Relaxed point defects in BaCaSi (Pnma)

Each is one defect in a periodic cell, named by the atoms that it adds and removes. Nearby atoms may have rearranged, and its site needn't be the most stable one. Unless it was free, the lattice is the bulk crystal's, which may come from another functional.

Ca in place of one Si atom (Ba16Ca17Si15, charge +1, atomic moments summing to 0.9 μB), relaxed in r2SCAN:
48
Lattice="-8.5739 0 9.1151 -8.5739 0 -9.1151 -8.5739 -10.1513 0" pbc="T T T"
Ca -14.074 -6.347 -8.424
Ba -16.955 -8.897 -7.744
Ba -12.596 -3.856 -6.13
Si -15.308 -6.269 -5.636
Si -6.743 -1.355 -5.625
Ca -9.784 -1.301 -5.307
Ca -15.992 -8.883 -4.418
Ca -15.916 -3.842 -3.896
Ca -7.35 -3.799 -3.894
Si -10.462 -3.856 -3.566
Si -18.877 -8.889 -3.527
Ba -12.989 -6.249 -3.032
Ba -4.446 -1.368 -3.045
Ba -13.085 -1.286 -2.912
Ba -17.573 -6.177 -1.67
Ba -8.998 -1.444 -1.675
Ba -8.781 -6.296 -1.63
Ca -15.216 -8.859 -1.136
Si -23.218 -8.896 -0.994
Si -14.732 -3.852 -1.007
Si -6.161 -3.778 -1.006
Ca -11.516 -8.891 -0.665
Ca -20.112 -8.89 -0.618
Ca -11.695 -3.842 -0.644
Ca -14.062 -1.285 0.701
Ca -14.073 -6.208 0.901
Ca -5.512 -1.415 0.89
Si -11.009 -6.366 0.962
Si -19.609 -6.316 1.031
Si -11.029 -1.328 1.039
Si -2.44 -1.267 0.973
Ba -16.926 -3.881 1.56
Ba -8.361 -3.759 1.56
Ba -16.967 -8.898 1.79
Ba -21.191 -8.879 3.009
Ba -12.601 -8.898 3.02
Ba -12.606 -3.783 3.01
Si -15.272 -6.33 3.688
Si -6.697 -1.291 3.685
Ca -9.791 -6.331 3.811
Ca -18.327 -6.35 3.881
Ca -9.766 -1.275 3.889
Ca -15.91 -8.895 5.308
Si -10.46 -3.785 5.549
Si -18.967 -8.894 5.57
Ba -13.089 -6.353 6.215
Ba -8.786 -1.338 7.479
Ca -11.704 -3.773 8.465

Ca in place of one Si atom (Ba16Ca17Si15, charge -1, atomic moments summing to 0.3 μB), loosely relaxed in r2SCAN:
48
Lattice="-8.5739 0 9.1151 -8.5739 0 -9.1151 -8.5739 -10.1513 0" pbc="T T T"
Ca -14.077 -6.36 -8.425
Ba -16.955 -8.904 -7.703
Ba -12.619 -3.893 -6.108
Si -6.784 -1.339 -5.673
Si -15.316 -6.306 -5.617
Ca -9.818 -1.314 -5.317
Ca -16.043 -8.918 -4.323
Ca -15.903 -3.858 -3.892
Ca -7.35 -3.771 -3.882
Si -18.98 -8.89 -3.581
Si -10.463 -3.855 -3.562
Ba -4.496 -1.274 -3.075
Ba -13 -6.327 -2.953
Ba -13.073 -1.277 -2.93
Ba -17.546 -6.234 -1.664
Ba -8.965 -1.396 -1.673
Ba -8.768 -6.287 -1.626
Si -23.236 -8.889 -0.988
Ca -15.067 -8.917 -1.029
Si -6.165 -3.854 -0.994
Si -14.721 -3.807 -1.012
Ca -11.472 -8.895 -0.667
Ca -11.675 -3.813 -0.655
Ca -20.142 -8.884 -0.635
Ca -14.061 -1.281 0.686
Ca -5.502 -1.434 0.835
Ca -14.026 -6.179 0.876
Si -19.613 -6.318 1.012
Si -10.952 -6.325 0.968
Si -11.043 -1.308 1.04
Si -2.428 -1.306 0.977
Ba -16.923 -3.893 1.546
Ba -8.356 -3.733 1.557
Ba -16.997 -8.904 1.79
Ba -21.217 -8.876 3.033
Ba -12.637 -8.89 2.954
Ba -12.616 -3.726 3.04
Si -15.284 -6.31 3.684
Si -6.694 -1.3 3.682
Ca -9.801 -6.324 3.798
Ca -18.33 -6.351 3.882
Ca -9.774 -1.273 3.907
Ca -15.897 -8.888 5.301
Si -18.936 -8.892 5.551
Si -10.438 -3.8 5.556
Ba -13.089 -6.329 6.186
Ba -8.776 -1.344 7.481
Ca -11.708 -3.778 8.43
